Relaxed structures: I4/mmm Ba2SnO4(001) on F-43m GaAs(110)

4 cells of Ba2SnO4(001) on 3 of GaAs(110), with [1-10] along [001]; the film is strained by +2.3% and −3.6% in the plane and +0.8% along its normal. The learned potential PET-MAD placed the film on the substrate, for up to three pairs of terminations. DFT then relaxed up to 6 Å on each side of the interface, with the rest of the substrate held and the rest of the film rigid, and the same atoms of each slab alone.

The interface (36 As, 24 Ba, 36 Ga, 48 O and 12 Sn atoms), relaxed in r2SCAN+rVV10:
156
Lattice="0 5.6497 0 -11.9848 0 0 0 0 56" pbc="T T F"
As -7.998 1.229 6.577
As -4.003 1.229 6.577
As -0.008 1.229 6.577
Ga -9.995 2.421 7.246
Ga -6 2.421 7.246
Ga -2.005 2.421 7.246
Ga -7.991 0.015 8.731
Ga -3.996 0.015 8.731
Ga -0.001 0.015 8.731
As -9.99 4.246 8.831
As -5.995 4.246 8.831
As -2 4.246 8.831
As -7.991 1.387 10.796
As -3.996 1.387 10.796
As -0.001 1.387 10.796
Ga -9.987 2.811 10.828
Ga -5.992 2.811 10.828
Ga -1.998 2.811 10.828
Ga -7.99 0 12.81
Ga -3.995 0 12.81
Ga 0 0 12.81
As -9.987 4.237 12.81
As -5.992 4.237 12.81
As -1.997 4.237 12.81
As -7.99 1.412 14.807
As -3.995 1.412 14.807
As 0 1.412 14.807
Ga -9.987 2.825 14.807
Ga -5.992 2.825 14.807
Ga -1.997 2.825 14.807
Ga -7.99 0 16.805
Ga -3.995 0 16.805
Ga 0 0 16.805
As -9.987 4.237 16.805
As -5.992 4.237 16.805
As -1.997 4.237 16.805
As -7.99 1.412 18.802
As -3.995 1.412 18.802
As 0 1.412 18.802
Ga -9.987 2.825 18.802
Ga -5.992 2.825 18.802
Ga -1.997 2.825 18.802
Ga -7.99 0 20.8
Ga -3.995 0 20.8
Ga 0 0 20.8
As -9.987 4.237 20.8
As -5.992 4.237 20.8
As -1.997 4.237 20.8
As -7.99 1.412 22.797
As -3.995 1.412 22.797
As 0 1.412 22.797
Ga -9.987 2.825 22.797
Ga -5.992 2.825 22.797
Ga -1.997 2.825 22.797
Ga -8.007 5.614 24.75
As -10.014 4.219 24.811
As -5.992 4.224 24.792
As -1.972 4.227 24.801
Ga -3.982 5.625 24.765
Ga -11.982 0.04 24.862
As -8.027 1.446 26.709
As -3.963 1.442 26.741
Ga -5.995 2.798 26.794
Ga -1.928 2.839 26.83
Ga -10.064 2.838 26.855
As -0.003 1.342 26.972
Ga -8.012 5.25 28.209
Ga -3.969 5.245 28.27
As -2.03 4.026 28.942
As -6.004 4.106 28.893
As -9.933 4.065 28.963
Ga -11.969 5.48 29.053
O -11.955 0.344 30.814
Ba -11.526 2.698 31.733
O -8.054 2.656 31.936
Ba -8.089 5.512 31.883
Ba -2.421 5.579 31.933
Ba -5.288 2.727 31.981
O -2.378 2.685 32.025
O -5.326 5.589 32.036
O -9.888 1.279 33.711
O -9.865 4.165 33.689
O -0.761 1.273 33.929
Sn -8.338 2.703 33.902
O -0.758 4.169 33.852
Sn -2.307 2.721 34.005
O -6.839 1.291 34.142
O -3.809 1.309 34.145
O -6.832 4.131 34.076
O -3.811 4.133 34.1
Sn -11.287 5.539 34.103
Sn -5.316 5.548 34.058
Ba -11.293 2.713 35.929
Ba -5.338 2.72 35.948
Ba -8.285 5.53 35.937
O -8.539 2.723 35.972
Ba -2.347 5.542 35.956
O -2.149 2.744 36.057
O -11.208 5.521 36.112
O -5.321 5.521 36.139
O -11.308 2.712 38.596
O -5.316 2.712 38.596
O -8.312 5.537 38.596
O -2.32 5.537 38.596
Ba -8.312 2.714 38.712
Ba -2.319 2.714 38.712
Ba -11.308 5.539 38.712
Ba -5.316 5.539 38.712
O -9.809 1.301 40.676
O -6.814 1.301 40.678
O -3.817 1.301 40.676
O -0.821 1.301 40.678
Sn -11.308 2.713 40.677
Sn -5.316 2.713 40.677
O -9.81 4.126 40.678
O -6.813 4.126 40.676
O -3.817 4.126 40.678
O -0.82 4.126 40.676
Sn -8.312 5.538 40.677
Sn -2.319 5.538 40.677
Ba -8.311 2.714 42.641
Ba -2.319 2.714 42.641
Ba -11.307 5.539 42.641
Ba -5.315 5.539 42.641
O -11.308 2.713 42.759
O -5.316 2.713 42.759
O -8.312 5.538 42.759
O -2.32 5.538 42.759
O -8.31 2.715 45.275
O -2.318 2.715 45.275
O -11.307 5.54 45.275
O -5.314 5.54 45.275
Ba -11.311 2.714 45.395
Ba -5.319 2.714 45.395
Ba -8.315 5.539 45.395
Ba -2.322 5.539 45.395
O -9.809 1.301 47.353
O -6.813 1.3 47.352
O -3.816 1.301 47.353
O -0.821 1.3 47.352
Sn -8.311 2.713 47.354
Sn -2.318 2.713 47.354
O -9.809 4.125 47.352
O -6.812 4.126 47.353
O -3.817 4.125 47.352
O -0.82 4.126 47.353
Sn -11.307 5.538 47.354
Sn -5.315 5.538 47.354
Ba -11.303 2.714 49.314
Ba -5.311 2.714 49.314
Ba -8.307 5.539 49.314
Ba -2.315 5.539 49.314
O -8.312 2.713 49.402
O -2.319 2.713 49.402
O -11.308 5.538 49.402
O -5.315 5.538 49.402

The strained slab of I4/mmm Ba2SnO4(001) alone (24 Ba, 48 O and 12 Sn atoms), relaxed in r2SCAN+rVV10:
84
Lattice="0 5.6497 0 -11.9848 0 0 0 0 30.72" pbc="T T F"
O -8.312 2.701 6.63
O -2.319 2.701 6.63
O -11.308 5.526 6.63
O -5.315 5.526 6.63
Ba -11.308 2.702 6.731
Ba -5.315 2.702 6.731
Ba -8.312 5.527 6.731
Ba -2.319 5.527 6.731
O -9.81 1.289 8.681
O -6.814 1.289 8.681
O -3.817 1.289 8.681
O -0.821 1.289 8.681
Sn -8.312 2.701 8.678
Sn -2.319 2.701 8.678
O -9.81 4.114 8.681
O -6.813 4.114 8.681
O -3.817 4.114 8.681
O -0.821 4.114 8.681
Sn -11.308 5.526 8.678
Sn -5.315 5.526 8.678
Ba -11.308 2.702 10.646
Ba -5.316 2.702 10.646
Ba -8.312 5.527 10.646
Ba -2.32 5.527 10.646
O -8.312 2.701 10.756
O -2.319 2.701 10.756
O -11.308 5.526 10.756
O -5.316 5.526 10.756
O -11.308 2.701 13.281
O -5.316 2.701 13.281
O -8.312 5.526 13.281
O -2.32 5.526 13.281
Ba -8.312 2.702 13.397
Ba -2.32 2.702 13.397
Ba -11.308 5.527 13.397
Ba -5.316 5.527 13.397
O -9.809 1.29 15.361
O -6.814 1.289 15.362
O -3.817 1.29 15.361
O -0.821 1.289 15.362
Sn -11.308 2.701 15.362
Sn -5.316 2.701 15.362
O -9.81 4.114 15.362
O -6.813 4.114 15.361
O -3.818 4.114 15.362
O -0.821 4.114 15.361
Sn -8.312 5.526 15.362
Sn -2.32 5.526 15.362
Ba -8.312 2.702 17.326
Ba -2.319 2.702 17.326
Ba -11.308 5.527 17.326
Ba -5.315 5.527 17.326
O -11.309 2.701 17.444
O -5.316 2.701 17.444
O -8.312 5.526 17.444
O -2.32 5.526 17.444
O -8.311 2.703 19.96
O -2.318 2.703 19.96
O -11.307 5.528 19.96
O -5.314 5.528 19.96
Ba -11.311 2.703 20.079
Ba -5.319 2.703 20.079
Ba -8.315 5.527 20.079
Ba -2.322 5.527 20.079
O -9.809 1.289 22.038
O -6.813 1.289 22.036
O -3.816 1.289 22.038
O -0.821 1.289 22.036
Sn -8.311 2.702 22.039
Sn -2.319 2.702 22.039
O -9.809 4.114 22.036
O -6.812 4.114 22.038
O -3.817 4.114 22.036
O -0.82 4.114 22.038
Sn -11.307 5.527 22.039
Sn -5.315 5.527 22.039
Ba -11.303 2.703 23.999
Ba -5.311 2.703 23.999
Ba -8.307 5.527 23.999
Ba -2.315 5.527 23.999
O -8.312 2.701 24.087
O -2.319 2.701 24.087
O -11.308 5.526 24.087
O -5.316 5.526 24.087
